Relaxed structures from a DFT study of Nb on In's site in InAl7N8 (Cm)

They can include metastable forms and reference structures, such as a clean host or a free molecule. Learned potentials proposed many of the starting structures, and made any amorphous part.

A periodic cell (Al28In3N32Nb, charge +1, net moment 1 μB), relaxed in DD-RSH-CAM:
64
Lattice="-5.0701 6.3149 5.4776 5.0701 6.3149 -5.4776 -5.1002 6.3149 -5.4806" pbc="T T T"
Al -0.01 11.029 -8.19
N -0.721 9.478 -7.451
Al -2.609 9.474 -7.312
Al -2.51 12.63 -7.309
N -0.585 12.63 -7.315
Al -2.609 15.785 -7.312
Al -5.086 9.511 -5.471
N -3.148 9.479 -5.458
In -0.003 9.477 -5.488
N 2.116 9.471 -5.468
In -5.08 12.63 -5.49
N -2.97 12.63 -5.48
Al -5.087 15.749 -5.471
N -3.148 15.781 -5.458
N -3.119 6.315 -5.448
Al -0.017 6.315 -5.442
N 1.975 6.315 -5.448
Nb 5.004 6.315 -5.442
Al -0.021 12.629 -5.441
N -0.675 7.779 -4.485
Al -2.553 7.899 -4.515
Al 2.532 7.911 -4.523
N -5.692 7.966 -4.534
N -5.743 10.938 -4.47
Al -2.535 11.061 -4.526
N -0.657 11.168 -4.46
Al -2.535 14.199 -4.526
N -5.743 14.321 -4.47
N -5.693 17.294 -4.534
N -3.177 4.714 -2.71
Al -0.013 4.76 -2.74
N 1.915 4.753 -2.728
Al -5.08 7.915 -2.712
N -3.177 7.915 -2.71
Al -0.014 7.869 -2.74
N 1.915 7.877 -2.728
Al -5.099 11.035 -2.727
N -3.176 11.04 -2.714
Al 0.002 11.059 -2.728
Al -5.099 14.224 -2.727
N -3.176 14.219 -2.714
N -0.703 6.315 -1.966
N -5.792 9.467 -1.974
N -0.689 12.629 -1.873
Al -2.491 3.153 -1.824
N -0.568 3.162 -1.825
Al -2.592 6.315 -1.825
Al -2.492 9.477 -1.824
N -0.568 9.467 -1.825
Al -7.605 12.63 -1.82
N -5.673 12.63 -1.803
Al -2.61 12.63 -1.839
N -3.141 6.315 0.025
In -5.073 9.468 -0.01
N -2.955 9.473 0.01
Al -2.523 4.738 0.954
N -5.726 7.776 1.017
Al -2.522 7.892 0.954
Al -7.623 11.045 0.963
Al -2.538 11.033 0.954
N -5.745 11.166 0.993
Al -5.068 7.885 2.75
N -3.162 4.755 2.77
N -3.162 7.875 2.77

A periodic cell (Al28In3N32Nb, net moment 2 μB), relaxed in DD-RSH-CAM:
64
Lattice="-5.0701 6.3149 5.4776 5.0701 6.3149 -5.4776 -5.1002 6.3149 -5.4806" pbc="T T T"
Al -0.013 11.021 -8.191
N -0.73 9.468 -7.434
Al -2.617 9.471 -7.305
Al -2.513 12.629 -7.309
N -0.59 12.63 -7.308
Al -2.617 15.788 -7.305
N -3.101 6.315 -5.462
N 2.011 6.315 -5.451
N -3.157 9.478 -5.454
In -0.009 9.463 -5.482
N 2.103 9.478 -5.471
In -5.078 12.63 -5.487
N -2.97 12.63 -5.476
N -3.156 15.782 -5.454
Al -0.013 6.315 -5.434
Al -5.097 9.491 -5.442
Al -0.032 12.63 -5.445
Al -5.096 15.769 -5.442
N -0.68 7.774 -4.472
Al -2.582 7.87 -4.534
Al 2.554 7.929 -4.507
N -5.725 8.023 -4.461
N -5.75 10.949 -4.469
Al -2.539 11.052 -4.528
N -0.662 11.158 -4.476
Al -2.54 14.207 -4.528
N -5.75 14.31 -4.469
N -5.724 17.236 -4.461
N -3.177 4.715 -2.704
Al -0.026 4.757 -2.728
N 1.898 4.751 -2.715
Al -5.083 7.924 -2.714
N -3.177 7.915 -2.704
Al -0.025 7.873 -2.729
N 1.899 7.878 -2.715
Al -5.111 11.037 -2.724
N -3.189 11.034 -2.719
Al 0.001 11.063 -2.74
Al -5.112 14.222 -2.724
N -3.19 14.225 -2.719
N -0.711 6.315 -1.955
N -5.8 9.477 -1.956
N -0.704 12.629 -1.985
Al -2.6 12.63 -1.863
Al -2.496 3.153 -1.824
N -0.574 3.153 -1.816
Al -2.6 6.315 -1.826
Al -2.496 9.476 -1.824
N -0.574 9.476 -1.816
Al -7.625 12.63 -1.794
N -5.674 12.629 -1.796
N -3.15 6.315 0.025
In -5.079 9.482 -0.004
N -2.967 9.467 0.007
Nb -0.209 12.63 -0.009
Al -7.652 11.075 0.944
Al -2.527 4.74 0.953
N -5.732 7.787 1.001
Al -2.527 7.89 0.954
Al -2.516 11.016 0.971
N -5.749 11.171 1.005
Al -5.07 7.881 2.738
N -3.162 4.751 2.761
N -3.163 7.88 2.762
